Relaxed structures: R-3m Bi(01-12) on F-43m NbRuSb(110)

4 cells of Bi(01-12) on 3 of NbRuSb(110), with [2-1-10] along [1-10]; the film is strained by −3.7% and −3.9% in the plane and +2.0% along its normal. The learned potential PET-MAD placed the film on the substrate, for up to three pairs of terminations. DFT then relaxed up to 6 Å on each side of the interface, with the rest of the substrate held and the rest of the film rigid, and the same atoms of each slab alone.

The strained slab of R-3m Bi(01-12) alone (Bi32), relaxed in r2SCAN+rVV10:
32
Lattice="4.3486 0 0 0 18.4497 0 0 0 24" pbc="T T F"
Bi 2.182 3.824 6.935
Bi 2.182 8.436 6.935
Bi 2.182 13.049 6.935
Bi 2.182 17.661 6.935
Bi 0.008 1.742 7.422
Bi 0.008 6.354 7.422
Bi 0.008 10.967 7.422
Bi 0.008 15.579 7.422
Bi 2.185 4.017 10.027
Bi 2.186 8.629 10.027
Bi 2.186 13.242 10.027
Bi 2.186 17.854 10.027
Bi 0.011 1.523 10.488
Bi 0.011 6.135 10.488
Bi 0.011 10.747 10.488
Bi 0.011 15.36 10.488
Bi 2.181 3.86 13.573
Bi 2.181 8.473 13.573
Bi 2.181 13.085 13.573
Bi 2.181 17.697 13.573
Bi 0.004 1.749 13.822
Bi 0.004 6.362 13.822
Bi 0.004 10.974 13.822
Bi 0.004 15.586 13.822
Bi 2.174 4.012 16.628
Bi 2.174 8.624 16.628
Bi 2.174 13.237 16.628
Bi 2.174 17.849 16.628
Bi 0.002 1.452 17.068
Bi 0.002 6.064 17.068
Bi 0.002 10.677 17.068
Bi 0.002 15.289 17.068
